Relaxed structures: I41/amd Sn(110) on F-43m TaRuSb(110)

4 cells of Sn(110) on 2 of TaRuSb(110), with [1-1-1] along [1-10]; the film is strained by +3.4% and −1.9% in the plane and −0.2% along its normal. The learned potential PET-MAD placed the film on the substrate, for up to three pairs of terminations. DFT then relaxed up to 6 Å on each side of the interface, with the rest of the substrate held and the rest of the film rigid, and the same atoms of each slab alone.

The interface (Ru22Sb22Sn24Ta22), relaxed in r2SCAN+rVV10:
90
Lattice="4.342 0 0 0 12.2811 0 0 0 48" pbc="T T F"
Sb 0.003 2.966 6.789
Sb 0.003 9.106 6.789
Ru 2.176 4.646 7.1
Ta 0.002 6.138 7.101
Ru 2.176 10.786 7.1
Ta 0.002 12.279 7.101
Ru 0 1.496 9.141
Ta 2.173 3.086 9.071
Ru 0 7.636 9.141
Ta 2.173 9.227 9.071
Sb 2.171 0.018 9.196
Sb 2.171 6.159 9.196
Sb 0 3.068 11.284
Ru 2.171 4.607 11.318
Ta 0.002 6.13 11.33
Sb 0 9.208 11.284
Ru 2.171 10.748 11.318
Ta 0.002 12.27 11.33
Sb 2.171 0 13.468
Ru 0 1.535 13.468
Ta 2.171 3.07 13.468
Sb 2.171 6.141 13.468
Ru 0 7.676 13.468
Ta 2.171 9.211 13.468
Ta 0 0 15.639
Sb 0 3.07 15.639
Ru 2.171 4.605 15.639
Ta 0 6.141 15.639
Sb 0 9.211 15.639
Ru 2.171 10.746 15.639
Sb 2.171 0 17.81
Ru 0 1.535 17.81
Ta 2.171 3.07 17.81
Sb 2.171 6.141 17.81
Ru 0 7.676 17.81
Ta 2.171 9.211 17.81
Ta 0 0 19.981
Sb 0 3.07 19.981
Ru 2.171 4.605 19.981
Ta 0 6.141 19.981
Sb 0 9.211 19.981
Ru 2.171 10.746 19.981
Sb 2.171 0 22.152
Ru 0 1.535 22.152
Ta 2.171 3.07 22.152
Sb 2.171 6.141 22.152
Ru 0 7.676 22.152
Ta 2.171 9.211 22.152
Ta 4.332 0.004 24.321
Sb 0.012 3.076 24.315
Ru 2.182 4.606 24.327
Ta 0.006 6.14 24.316
Sb 4.326 9.216 24.315
Ru 2.156 10.749 24.326
Sb 2.152 0.014 26.476
Ru 4.333 1.534 26.472
Ta 2.202 3.095 26.505
Sb 2.18 6.149 26.476
Ru 0 7.659 26.469
Ta 2.131 9.23 26.499
Sb 0.117 3.047 28.638
Sb 4.217 9.158 28.637
Ta 4.283 0.016 28.664
Ru 2.254 4.68 28.672
Ta 0.047 6.187 28.67
Ru 2.084 10.791 28.654
Sn 1.997 0.482 30.574
Sn 2.29 6.571 30.671
Sn 2.775 3.273 31.035
Sn 1.633 9.462 31.008
Sn 0.129 6.423 32.723
Sn 3.752 9.405 33.011
Sn 0.646 3.478 33.1
Sn 2.332 12.189 33.352
Sn 4.246 1.338 35.005
Sn 2.079 7.578 34.979
Sn 2.949 4.61 35.069
Sn 0.893 10.496 35.231
Sn 1.976 1.534 37.169
Sn 0.891 4.604 37.169
Sn 4.147 7.675 37.169
Sn 3.062 10.745 37.169
Sn 3.612 3.062 39.242
Sn 2.527 6.132 39.242
Sn 1.441 9.203 39.242
Sn 0.356 12.273 39.242
Sn 2.527 0.002 41.262
Sn 1.441 3.072 41.262
Sn 0.356 6.143 41.262
Sn 3.612 9.213 41.262

The strained slab of I41/amd Sn(110) alone (Sn24), relaxed in r2SCAN+rVV10:
24
Lattice="4.342 0 0 0 12.2811 0 0 0 24" pbc="T T F"
Sn 0.503 0.811 6.902
Sn 3.76 3.878 6.899
Sn 2.675 6.952 6.902
Sn 1.589 10.018 6.9
Sn 1.65 3.066 8.81
Sn 0.564 6.133 8.808
Sn 3.821 9.206 8.81
Sn 2.734 12.273 8.809
Sn 4.108 1.984 10.936
Sn 3.023 5.057 10.937
Sn 1.937 8.124 10.936
Sn 0.852 11.197 10.938
Sn 1.956 1.625 13.012
Sn 0.87 4.695 13.012
Sn 4.127 7.765 13.012
Sn 3.041 10.835 13.012
Sn 0.335 0.082 15.085
Sn 3.592 3.153 15.085
Sn 2.506 6.223 15.085
Sn 1.421 9.293 15.085
Sn 2.506 0.093 17.106
Sn 1.42 3.163 17.106
Sn 0.335 6.233 17.106
Sn 3.591 9.303 17.106
